Relaxed structures from a DFT study of Al on Zn's site at the intrinsic stacking fault on (111) in ZnSe (F-43m)

They can include metastable forms and reference structures, such as a clean host or a free molecule. Learned potentials proposed many of the starting structures, and made any amorphous part.

A guest at one site (AlSe96Zn95, charge +1), relaxed in r2SCAN:
192
Lattice="12.0207 -6.9402 0 0 13.8803 0 0 0 26.1967" pbc="T T T"
Se 6.011 -3.47 2.441
Se 10.016 -3.469 2.438
Se 0 0 2.439
Se 4.007 0 2.439
Se 8.014 0 2.441
Se 2.004 3.47 2.439
Se 6.012 3.471 2.438
Se 10.017 3.47 2.441
Se 0 6.94 2.441
Se 4.007 6.94 2.441
Se 8.014 6.94 2.441
Se 2.004 10.408 2.438
Zn 12.019 -4.626 3.246
Zn 4.009 2.314 3.246
Zn 2.004 12.721 3.246
Zn 8.014 -4.627 3.252
Zn 6.01 -1.157 3.25
Zn 10.018 -1.157 3.252
Zn 8.014 2.313 3.252
Zn 2.004 5.783 3.25
Zn 6.01 5.783 3.252
Zn 10.018 5.784 3.25
Zn 0 9.254 3.252
Zn 4.007 9.254 3.252
Se 8.015 -4.628 5.713
Se 12.017 -4.625 5.708
Se 6.011 -1.157 5.711
Se 10.019 -1.157 5.713
Se 4.011 2.315 5.708
Se 8.013 2.312 5.713
Se 2.004 5.784 5.711
Se 6.009 5.783 5.713
Se 10.017 5.783 5.712
Se 0 9.255 5.713
Se 4.008 9.255 5.713
Se 2.004 12.719 5.708
Zn 4.009 -2.313 6.518
Zn 8.015 -2.314 6.518
Zn 2.004 1.157 6.486
Zn 6.011 1.155 6.518
Zn 10.018 1.157 6.521
Zn 0.002 4.628 6.518
Zn 4.006 4.628 6.518
Zn 8.013 4.626 6.517
Zn 12.019 4.627 6.518
Zn 2.004 8.098 6.517
Zn 6.011 8.097 6.521
Zn 10.017 8.095 6.518
Se 10.018 -5.784 8.987
Se 4.008 -2.313 8.987
Se 8.014 -2.313 8.98
Se 2.004 1.157 8.961
Se 6.01 1.156 8.987
Se 10.018 1.157 8.984
Se 0.001 4.627 8.987
Se 4.007 4.627 8.987
Se 8.015 4.627 8.98
Se 2.004 8.096 8.98
Se 6.011 8.097 8.984
Se 0 11.567 8.987
Zn 6.015 -3.471 9.798
Zn 10.015 -3.468 9.791
Zn 0.006 0.003 9.757
Zn 4.001 0.003 9.757
Zn 8.017 -0.003 9.798
Zn 2.004 3.463 9.757
Zn 6.014 3.472 9.791
Zn 10.014 3.469 9.798
Zn 0.001 6.944 9.798
Zn 4.007 6.944 9.798
Zn 8.011 6.937 9.798
Zn 2.004 10.406 9.791
Se 6.002 -3.462 12.264
Se 10.006 -3.463 12.258
Se 0.032 0.017 12.277
Se 3.976 0.018 12.278
Se 8.003 0.003 12.264
Se 2.004 3.434 12.278
Se 6.022 3.476 12.258
Se 10.026 3.479 12.264
Se 0.003 6.929 12.264
Se 4.004 6.929 12.264
Se 8.025 6.943 12.264
Se 2.004 10.397 12.258
Zn 9.99 -5.751 13.115
Zn 8.002 -2.307 13.103
Zn 11.978 -2.305 13.115
Al 2.004 1.156 13.084
Zn 6.039 1.189 13.115
Zn 10.017 1.157 13.093
Zn 4.05 4.635 13.115
Zn 8.026 4.634 13.103
Zn 2.004 8.083 13.103
Zn 6.011 8.097 13.093
Zn 0.014 11.525 13.115
Zn 3.993 11.525 13.115
Se 2.004 1.157 15.504
Se 10.017 1.157 15.547
Se 6.01 8.097 15.547
Se 10.01 -5.777 15.556
Se 8.012 -2.312 15.554
Se 12.012 -2.31 15.556
Se 6.018 1.163 15.556
Se 4.016 4.63 15.556
Se 8.015 4.628 15.554
Se 2.004 8.095 15.554
Se 0.001 11.558 15.556
Se 4.005 11.558 15.557
Zn 10.008 -3.465 16.393
Zn 4.045 -0.022 16.375
Zn 8.024 -0.003 16.385
Zn 12.018 0.011 16.385
Zn 2.003 3.514 16.375
Zn 6.02 3.476 16.394
Zn 10.009 3.463 16.385
Zn 8.003 6.937 16.385
Zn 11.983 6.919 16.375
Zn 4.009 6.951 16.385
Zn 2.003 10.399 16.393
Zn 6.018 10.403 16.385
Se 10.013 -3.468 18.831
Se 0.008 0.004 18.81
Se 3.999 0.004 18.81
Se 8.012 0.003 18.827
Se 12.019 -0.003 18.826
Se 2.003 3.461 18.81
Se 6.014 3.472 18.832
Se 10.02 3.47 18.826
Se 4.008 6.937 18.826
Se 8.015 6.942 18.827
Se 2.003 10.406 18.831
Se 6.007 10.41 18.827
Zn 12.016 -4.624 19.647
Zn 6.008 -1.155 19.643
Zn 4.011 2.316 19.647
Zn 2.003 5.781 19.643
Zn 10.02 5.785 19.643
Zn 2.003 12.718 19.647
Zn 10.014 -1.154 19.654
Zn 8.018 2.314 19.654
Zn 12.019 2.309 19.654
Zn 6.013 5.786 19.654
Zn 4.008 9.249 19.654
Zn 8.009 9.254 19.654
Se 8.012 -4.626 22.099
Se 2.003 -1.156 22.091
Se 6.006 -1.155 22.09
Se 10.016 -1.156 22.099
Se 0.001 2.313 22.091
Se 4.006 2.313 22.091
Se 8.015 2.314 22.099
Se 2.003 5.779 22.09
Se 6.012 5.784 22.099
Se 10.021 5.786 22.09
Se 0 9.252 22.099
Se 4.007 9.252 22.099
Zn 10.017 -5.783 22.914
Zn 4.006 -2.314 22.914
Zn 8.01 -2.311 22.915
Zn 2.003 1.157 22.914
Zn 6.01 1.157 22.915
Zn 10.017 1.157 22.92
Zn -0.001 4.626 22.915
Zn 4.007 4.626 22.915
Zn 8.018 4.629 22.915
Zn 2.003 8.092 22.915
Zn 6.01 8.097 22.92
Zn 0.001 11.566 22.915
Se 10.017 -5.783 25.365
Se 4.006 -2.313 25.365
Se 8.012 -2.312 25.365
Se 2.003 1.157 25.364
Se 6.01 1.157 25.365
Se 10.017 1.157 25.369
Se 0 4.626 25.365
Se 4.007 4.626 25.365
Se 8.016 4.628 25.365
Se 2.003 8.094 25.365
Se 6.01 8.097 25.369
Se 0 11.567 25.365
Zn 6.01 -3.47 26.182
Zn 10.016 -3.469 26.179
Zn 0 0 26.18
Zn 4.007 0 26.18
Zn 8.013 0 26.182
Zn 2.003 3.47 26.18
Zn 6.012 3.471 26.179
Zn 10.018 3.47 26.182
Zn 0 6.939 26.182
Zn 4.007 6.939 26.182
Zn 8.015 6.94 26.182
Zn 2.003 10.408 26.179

A guest at one site (AlSe96Zn95, charge +1), relaxed in r2SCAN:
192
Lattice="12.0207 -6.9402 0 0 13.8803 0 0 0 26.1967" pbc="T T T"
Se 6.015 -3.473 2.442
Se 10.016 -3.468 2.44
Se 0 0 2.438
Se 4.01 0 2.44
Se 8.014 0 2.436
Se 2.005 3.472 2.44
Se 6.006 3.467 2.442
Se 10.016 3.468 2.44
Se 0 6.945 2.442
Se 4.007 6.94 2.436
Se 8.012 6.94 2.44
Se 2.005 10.408 2.44
Zn 2.006 -1.158 3.234
Zn 6.014 -1.159 3.245
Zn 10.018 -1.153 3.245
Zn 0 2.316 3.234
Zn 8.011 2.311 3.245
Zn 2.004 5.787 3.245
Zn 6.008 5.781 3.245
Zn 10.015 5.782 3.234
Zn 4.011 9.252 3.245
Zn 8.018 -4.629 3.252
Zn 4.003 2.311 3.252
Zn 0 9.258 3.252
Se 8.022 -4.631 5.723
Se 2.013 -1.162 5.705
Se 6.018 -1.161 5.708
Se 10.018 -1.149 5.708
Se 0 2.324 5.705
Se 4 2.309 5.723
Se 8.008 2.309 5.708
Se 2.004 5.791 5.708
Se 6.004 5.78 5.708
Se 10.008 5.778 5.705
Se 4.014 9.249 5.708
Se 0 9.262 5.722
Zn 10.031 -5.791 6.481
Zn 4.022 -2.322 6.513
Zn 8.022 -2.311 6.522
Zn 1.991 1.149 6.481
Zn 6.009 1.149 6.522
Zn 10.012 1.162 6.522
Zn 0.001 4.644 6.513
Zn 4 4.629 6.522
Zn 7.999 4.618 6.513
Zn 2.01 8.102 6.522
Zn 6.013 8.089 6.522
Zn 0.001 11.582 6.48
Se 10.049 -5.802 8.997
Se 4.019 -2.32 8.974
Se 8.024 -2.321 8.982
Se 1.972 1.138 8.997
Se 6 1.152 8.982
Se 10.019 1.169 8.982
Se 0 4.64 8.974
Se 3.998 4.62 8.982
Se 8.002 4.62 8.974
Se 2.002 8.109 8.982
Se 6.022 8.092 8.982
Se 0 11.604 8.996
Zn 6.023 -3.477 9.817
Zn 10.032 -3.429 9.831
Al 0 0 9.809
Zn 4.035 -0.033 9.831
Zn 8.014 0 9.811
Zn 1.989 3.511 9.831
Zn 5.998 3.463 9.817
Zn 9.975 3.462 9.831
Zn 4.007 6.94 9.811
Zn 7.985 6.907 9.831
Zn 0 6.954 9.817
Zn 2.046 10.403 9.83
Se 0.001 0 12.227
Se 6.012 -3.471 12.268
Se 10.019 -3.461 12.273
Se 4.015 -0.006 12.273
Se 8.014 0 12.265
Se 2.003 3.479 12.273
Se 6.009 3.469 12.268
Se 10.009 3.466 12.273
Se 0 6.942 12.268
Se 4.007 6.94 12.265
Se 8.007 6.934 12.273
Se 2.013 10.406 12.272
Zn 9.978 -5.761 13.098
Zn 4.016 -2.319 13.115
Zn 8.005 -2.307 13.107
Zn 10.016 1.145 13.107
Zn 2.044 1.18 13.099
Zn 6.021 1.161 13.107
Zn 0 4.637 13.115
Zn 4.016 4.633 13.107
Zn 8.005 4.621 13.115
Zn 2.005 8.086 13.107
Zn 6 8.101 13.107
Zn 0.001 11.52 13.099
Se 10.022 -5.786 15.539
Se 1.999 1.154 15.539
Se 0 11.572 15.539
Se 4.008 -2.314 15.557
Se 8.014 -2.314 15.554
Se 6.011 1.157 15.554
Se 10.018 1.156 15.554
Se 0 4.628 15.557
Se 4.007 4.627 15.554
Se 8.013 4.626 15.557
Se 2.004 8.097 15.554
Se 6.011 8.097 15.554
Zn 6.013 -3.471 16.383
Zn 10.017 -3.47 16.376
Zn 0 0 16.38
Zn 4.008 0 16.377
Zn 8.014 0 16.382
Zn 2.004 3.471 16.377
Zn 6.008 3.469 16.383
Zn 10.017 3.469 16.376
Zn 0 6.943 16.383
Zn 4.007 6.94 16.382
Zn 8.014 6.94 16.376
Zn 2.004 10.41 16.377
Se 6.01 -3.47 18.827
Se 10.017 -3.473 18.821
Se 0 0 18.821
Se 4.005 0.001 18.822
Se 8.014 0 18.826
Se 2.004 3.467 18.822
Se 6.011 3.47 18.827
Se 10.02 3.471 18.822
Se 0 6.939 18.827
Se 4.007 6.94 18.826
Se 8.016 6.942 18.821
Se 2.001 10.411 18.822
Zn 8.013 -4.627 19.645
Zn 2.005 -1.157 19.644
Zn 6.009 -1.156 19.644
Zn 10.017 -1.159 19.644
Zn 0 2.314 19.644
Zn 4.008 2.314 19.645
Zn 8.016 2.314 19.644
Zn 2.004 5.781 19.644
Zn 6.012 5.785 19.644
Zn 10.017 5.783 19.644
Zn 0 9.253 19.645
Zn 4.005 9.254 19.644
Se 8.014 -4.627 22.095
Se 2.004 -1.157 22.094
Se 6.01 -1.156 22.095
Se 10.018 -1.158 22.094
Se 0 2.313 22.094
Se 4.007 2.313 22.095
Se 8.015 2.314 22.095
Se 2.004 5.782 22.095
Se 6.012 5.784 22.094
Se 10.018 5.783 22.094
Se 0 9.253 22.095
Se 4.006 9.254 22.095
Zn 10.018 -5.784 22.91
Zn 4.007 -2.313 22.911
Zn 8.013 -2.313 22.909
Zn 2.004 1.157 22.91
Zn 6.011 1.157 22.909
Zn 10.018 1.156 22.909
Zn 0 4.626 22.911
Zn 4.008 4.627 22.909
Zn 8.014 4.627 22.911
Zn 2.004 8.096 22.909
Zn 6.01 8.097 22.909
Zn 0 11.567 22.91
Se 10.017 -5.783 25.365
Se 4.008 -2.314 25.367
Se 8.014 -2.314 25.364
Se 2.004 1.157 25.365
Se 6.011 1.157 25.364
Se 10.018 1.156 25.364
Se 0 4.628 25.367
Se 4.008 4.627 25.364
Se 8.013 4.626 25.367
Se 2.004 8.096 25.364
Se 6.011 8.097 25.364
Se 0 11.566 25.365
Zn 6.012 -3.471 26.178
Zn 10.017 -3.47 26.175
Zn 0 0 26.173
Zn 4.008 0 26.175
Zn 8.014 0 26.174
Zn 2.005 3.47 26.175
Zn 6.009 3.469 26.178
Zn 10.018 3.469 26.175
Zn 0 6.942 26.178
Zn 4.007 6.94 26.174
Zn 8.013 6.94 26.175
Zn 2.004 10.409 26.175

A guest at one site (AlSe96Zn95, charge +1), relaxed in r2SCAN:
192
Lattice="12.0207 -6.9402 0 0 13.8803 0 0 0 26.1967" pbc="T T T"
Se 6.009 -3.469 2.44
Se 10.018 -3.471 2.44
Se 0 0 2.44
Se 4.007 0 2.44
Se 8.014 0 2.444
Se 2.004 3.469 2.44
Se 6.013 3.471 2.44
Se 10.018 3.47 2.44
Se 0 6.938 2.44
Se 4.007 6.94 2.444
Se 8.015 6.94 2.44
Se 2.003 10.41 2.44
Zn 8.013 -4.626 3.254
Zn 2.004 -1.157 3.255
Zn 6.01 -1.157 3.258
Zn 10.018 -1.158 3.258
Zn 0 2.313 3.255
Zn 4.009 2.314 3.254
Zn 8.015 2.314 3.258
Zn 2.004 5.782 3.258
Zn 6.012 5.784 3.258
Zn 10.018 5.783 3.255
Zn 0 9.252 3.254
Zn 4.007 9.254 3.258
Se 8.013 -4.626 5.71
Se 2.004 -1.157 5.711
Se 6.011 -1.157 5.713
Se 10.018 -1.157 5.713
Se 0 2.314 5.711
Se 4.009 2.314 5.71
Se 8.014 2.314 5.713
Se 2.004 5.783 5.713
Se 6.011 5.783 5.713
Se 10.018 5.783 5.711
Se 0 9.251 5.71
Se 4.007 9.254 5.713
Zn 10.016 -5.782 6.517
Zn 4.007 -2.313 6.524
Zn 8.015 -2.313 6.523
Zn 2.006 1.158 6.517
Zn 6.011 1.156 6.523
Zn 10.017 1.157 6.523
Zn 0.001 4.626 6.524
Zn 4.007 4.627 6.523
Zn 8.015 4.627 6.524
Zn 2.004 8.097 6.523
Zn 6.011 8.096 6.523
Zn 0.001 11.565 6.517
Se 10.014 -5.782 8.979
Se 4.007 -2.313 8.985
Se 8.015 -2.313 8.984
Se 2.007 1.158 8.979
Se 6.011 1.156 8.984
Se 10.017 1.157 8.984
Se 0 4.627 8.985
Se 4.007 4.627 8.984
Se 8.014 4.627 8.985
Se 2.005 8.097 8.984
Se 6.011 8.096 8.984
Se 0 11.563 8.979
Zn 6.012 -3.471 9.794
Zn 10.018 -3.47 9.795
Zn 0 0 9.763
Zn 4.008 0 9.795
Zn 8.014 0 9.797
Zn 2.004 3.471 9.795
Zn 6.01 3.469 9.794
Zn 10.017 3.47 9.795
Zn 0.001 6.941 9.794
Zn 4.008 6.94 9.797
Zn 8.014 6.94 9.795
Zn 2.004 10.41 9.795
Se 0 0 12.244
Se 6.011 -3.47 12.263
Se 10.017 -3.471 12.27
Se 4.007 0.001 12.27
Se 8.014 0 12.266
Se 2.005 3.469 12.27
Se 6.011 3.47 12.263
Se 10.019 3.47 12.27
Se 0 6.94 12.263
Se 4.007 6.94 12.266
Se 8.015 6.941 12.27
Se 2.003 10.41 12.27
Zn 10.024 -5.787 13.042
Zn 1.998 1.153 13.041
Zn 0.001 11.574 13.041
Zn 4.01 -2.315 13.076
Zn 8.01 -2.312 13.082
Zn 6.014 1.16 13.082
Zn 10.019 1.152 13.082
Zn 0 4.63 13.076
Zn 4.012 4.628 13.082
Zn 8.011 4.625 13.076
Zn 2.003 8.092 13.082
Zn 6.008 8.1 13.082
Se 4.018 -2.32 15.543
Se 8.022 -2.321 15.547
Se 6 1.154 15.547
Se 10.021 1.167 15.547
Se 0 4.639 15.543
Se 3.999 4.619 15.547
Se 8.003 4.62 15.543
Se 2.001 8.108 15.547
Se 6.022 8.094 15.547
Se 10.049 -5.802 15.562
Se 1.973 1.139 15.561
Se 0 11.602 15.561
Zn 6.023 -3.477 16.381
Zn 10.031 -3.429 16.393
Al 0.001 0 16.364
Zn 4.036 -0.032 16.393
Zn 8.014 0 16.372
Zn 1.991 3.511 16.393
Zn 5.999 3.463 16.381
Zn 9.976 3.461 16.393
Zn 4.007 6.94 16.372
Zn 7.986 6.908 16.393
Zn 0.001 6.954 16.381
Zn 2.046 10.401 16.393
Se 6.008 -3.469 18.826
Se 10.009 -3.467 18.829
Se 0 0 18.778
Se 4.014 0.005 18.829
Se 8.014 0 18.82
Se 2.012 3.473 18.829
Se 6.013 3.471 18.826
Se 10.019 3.461 18.829
Se 0 6.937 18.826
Se 4.007 6.94 18.82
Se 8.007 6.946 18.829
Se 2.002 10.401 18.829
Zn 2.042 -1.179 19.647
Zn 0 2.358 19.647
Zn 9.978 5.76 19.648
Zn 8.003 -4.621 19.661
Zn 6.021 -1.16 19.657
Zn 10.015 -1.147 19.656
Zn 4.018 2.319 19.661
Zn 8.007 2.306 19.656
Zn 2.006 5.793 19.657
Zn 6.001 5.781 19.657
Zn 0 9.24 19.661
Zn 4.014 9.246 19.657
Se 8.011 -4.625 22.101
Se 1.996 -1.152 22.083
Se 6.009 -1.155 22.099
Se 10.016 -1.159 22.098
Se 0 2.304 22.083
Se 4.011 2.315 22.101
Se 8.017 2.313 22.098
Se 2.005 5.781 22.098
Se 6.012 5.785 22.098
Se 10.026 5.788 22.083
Se 0 9.249 22.101
Se 4.005 9.253 22.098
Zn 10.013 -5.781 22.919
Zn 4.005 -2.312 22.915
Zn 8.012 -2.311 22.925
Zn 2.009 1.159 22.919
Zn 6.014 1.157 22.925
Zn 10.017 1.153 22.925
Zn 0 4.624 22.915
Zn 4.01 4.629 22.925
Zn 8.017 4.628 22.916
Zn 2.005 8.093 22.925
Zn 6.007 8.098 22.925
Zn 0.001 11.561 22.919
Se 10.018 -5.784 25.364
Se 4.004 -2.311 25.362
Se 8.013 -2.313 25.37
Se 2.003 1.156 25.364
Se 6.012 1.157 25.37
Se 10.018 1.155 25.37
Se 0 4.622 25.362
Se 4.009 4.627 25.37
Se 8.018 4.629 25.362
Se 2.004 8.095 25.37
Se 6.01 8.098 25.37
Se 0 11.567 25.364
Zn 6.007 -3.468 26.186
Zn 10.017 -3.471 26.186
Zn 0.001 0 26.186
Zn 4.007 0 26.187
Zn 8.014 0 26.191
Zn 2.005 3.47 26.186
Zn 6.014 3.472 26.186
Zn 10.018 3.469 26.186
Zn 0 6.936 26.186
Zn 4.007 6.94 26.191
Zn 8.014 6.941 26.186
Zn 2.003 10.41 26.187

A guest at one site (AlSe96Zn95, charge +1), relaxed in r2SCAN:
192
Lattice="12.0207 -6.9402 0 0 13.8803 0 0 0 26.1967" pbc="T T T"
Zn 10.007 -3.464 0.008
Zn 8.024 -0.003 0.003
Zn 12.019 0.01 0.003
Zn 6.022 3.477 0.007
Zn 10.01 3.463 0.003
Zn 8.004 6.937 0.003
Zn 4.01 6.951 0.003
Zn 2.004 10.397 0.007
Zn 6.019 10.403 0.003
Se 6.008 -3.47 2.445
Se 10.014 -3.468 2.447
Se 0.008 0.004 2.431
Se 4 0.004 2.431
Se 8.013 0.002 2.445
Se 2.004 3.461 2.431
Se 6.014 3.472 2.447
Se 10.02 3.47 2.445
Se -0.001 6.938 2.445
Se 4.008 6.938 2.445
Se 8.015 6.942 2.445
Se 2.004 10.407 2.447
Zn 8.011 -4.626 3.272
Zn 12.016 -4.624 3.266
Zn 6.009 -1.156 3.263
Zn 10.015 -1.154 3.272
Zn 4.012 2.316 3.266
Zn 8.017 2.314 3.272
Zn 2.004 5.781 3.263
Zn 6.013 5.786 3.272
Zn 10.02 5.785 3.263
Zn 0 9.25 3.272
Zn 4.008 9.25 3.272
Zn 2.004 12.718 3.266
Se 8.013 -4.626 5.716
Se 2.004 -1.156 5.711
Se 6.007 -1.155 5.709
Se 10.017 -1.156 5.716
Se 0.001 2.313 5.711
Se 4.007 2.313 5.711
Se 8.015 2.314 5.716
Se 2.004 5.779 5.709
Se 6.012 5.784 5.716
Se 10.021 5.785 5.709
Se 0.001 9.252 5.716
Se 4.007 9.252 5.716
Zn 10.018 -5.783 6.533
Zn 4.007 -2.314 6.533
Zn 8.011 -2.312 6.533
Zn 2.004 1.157 6.533
Zn 6.011 1.157 6.533
Zn 10.018 1.157 6.537
Zn 0 4.626 6.533
Zn 4.008 4.626 6.533
Zn 8.017 4.629 6.533
Zn 2.004 8.093 6.533
Zn 6.011 8.097 6.537
Zn 0.001 11.566 6.533
Se 10.018 -5.783 8.983
Se 4.007 -2.313 8.983
Se 8.013 -2.313 8.983
Se 2.004 1.157 8.983
Se 6.01 1.157 8.983
Se 10.018 1.157 8.987
Se 0.001 4.626 8.983
Se 4.007 4.626 8.983
Se 8.016 4.627 8.983
Se 2.004 8.095 8.983
Se 6.011 8.097 8.987
Se 0.001 11.567 8.983
Zn 6.011 -3.469 9.805
Zn 10.017 -3.47 9.803
Zn 0 0 9.804
Zn 4.007 0 9.804
Zn 8.014 0 9.805
Zn 2.004 3.47 9.804
Zn 6.012 3.47 9.802
Zn 10.018 3.471 9.805
Zn 0.001 6.94 9.805
Zn 4.007 6.94 9.805
Zn 8.015 6.94 9.805
Zn 2.004 10.409 9.802
Se 6.011 -3.469 12.266
Se 10.018 -3.47 12.264
Se 0 0 12.265
Se 4.008 0 12.265
Se 8.014 -0.001 12.266
Se 2.004 3.47 12.265
Se 6.011 3.47 12.264
Se 10.017 3.471 12.266
Se 0.001 6.94 12.266
Se 4.006 6.94 12.266
Se 8.015 6.939 12.266
Se 2.004 10.41 12.264
Zn 10.017 -5.783 13.082
Zn 4.007 -2.314 13.082
Zn 8.016 -2.314 13.085
Zn 2.004 1.157 13.08
Zn 6.011 1.157 13.082
Zn 10.018 1.157 13.081
Zn 0 4.627 13.082
Zn 4.008 4.627 13.082
Zn 8.012 4.626 13.085
Zn 2.004 8.099 13.085
Zn 6.011 8.097 13.081
Zn 0.001 11.566 13.082
Se 10.015 -5.784 15.549
Se 4.009 -2.315 15.548
Se 2.004 1.157 15.547
Se 6.013 1.157 15.548
Se 10.018 1.157 15.545
Se -0.001 4.629 15.549
Se 4.008 4.629 15.548
Se 6.011 8.097 15.545
Se -0.001 11.565 15.548
Se 8.019 -2.316 15.551
Se 8.01 4.624 15.551
Se 2.004 8.102 15.551
Zn 4.01 -0.001 16.345
Zn 2.004 3.473 16.345
Zn 12.019 6.939 16.345
Zn 6.014 -3.472 16.355
Zn 10.022 -3.472 16.363
Zn 8.018 -0.002 16.355
Zn 6.007 3.468 16.363
Zn 10.014 3.468 16.355
Zn 0.001 6.944 16.355
Zn 4.007 6.944 16.355
Zn 8.011 6.938 16.355
Zn 2.004 10.415 16.363
Se 6.017 -3.474 18.818
Se 10.025 -3.474 18.832
Se 4.017 -0.005 18.815
Se 8.021 -0.004 18.818
Se 2.004 3.481 18.815
Se 6.003 3.466 18.832
Se 10.011 3.466 18.818
Se 0.001 6.948 18.818
Se 4.008 6.948 18.818
Se 8.008 6.936 18.818
Se 12.012 6.935 18.815
Se 2.004 10.419 18.832
Zn 6.026 -1.165 19.624
Zn 10.026 -1.155 19.631
Zn 2.004 -1.142 19.592
Zn 0.014 2.306 19.591
Zn 3.994 2.306 19.591
Zn 8.012 2.306 19.631
Zn 12.016 2.319 19.631
Zn 2.004 5.801 19.623
Zn 6.003 5.785 19.631
Zn 10.003 5.775 19.623
Zn 8.016 9.246 19.631
Zn 4.013 9.259 19.631
Se 8.025 -4.631 22.092
Se 6.022 -1.163 22.086
Se 10.027 -1.164 22.092
Se 2.004 -1.12 22.108
Se 0.032 2.295 22.107
Se 3.976 2.296 22.107
Se 8.004 2.309 22.092
Se 2.004 5.797 22.086
Se 6.002 5.776 22.092
Se 10.006 5.777 22.086
Se 0.002 9.265 22.092
Se 4.006 9.265 22.092
Zn 4.049 -2.321 22.936
Zn 8.027 -2.321 22.922
Zn 6.039 1.125 22.936
Al 2.004 1.157 22.914
Zn 10.018 1.157 22.916
Zn 8.001 4.619 22.922
Zn 11.979 4.619 22.936
Zn 0.015 4.667 22.936
Zn 3.993 4.668 22.936
Zn 2.004 8.112 22.922
Zn 6.011 8.097 22.916
Zn 9.99 8.064 22.936
Se 2.004 1.157 25.327
Se 10.011 -5.778 25.373
Se 8.012 -2.312 25.368
Se 12.013 -2.31 25.372
Se 6.018 1.162 25.373
Se 10.018 1.157 25.364
Se 4.016 4.63 25.373
Se 8.017 4.628 25.368
Se 2.004 8.094 25.368
Se 6.011 8.097 25.364
Se 0.002 11.558 25.373
Se 4.006 11.558 25.373
Zn 4.047 -0.023 26.192
Zn 2.004 3.517 26.193
Zn 11.981 6.917 26.192
